Relaxed crystal structures

Tb2GaTe (Cmcm), relaxed in r2SCAN:
{"group": "Cmcm", "cell": {"a": 4.389, "b": 23.268, "c": 4.175}, "sites": [["Tb", "4c", 0, 0.061, 0.25], ["Tb", "4c", 0, 0.3331, 0.25], ["Ga", "4c", 0, 0.4622, 0.25], ["Te", "4c", 0, 0.1936, 0.25]]}

Pr2GaTe (Cmcm), relaxed in r2SCAN:
{"group": "Cmcm", "cell": {"a": 4.571, "b": 24.215, "c": 4.359}, "sites": [["Pr", "4c", 0, 0.0612, 0.25], ["Pr", "4c", 0, 0.3297, 0.25], ["Ga", "4c", 0, 0.4642, 0.25], ["Te", "4c", 0, 0.1929, 0.25]]}
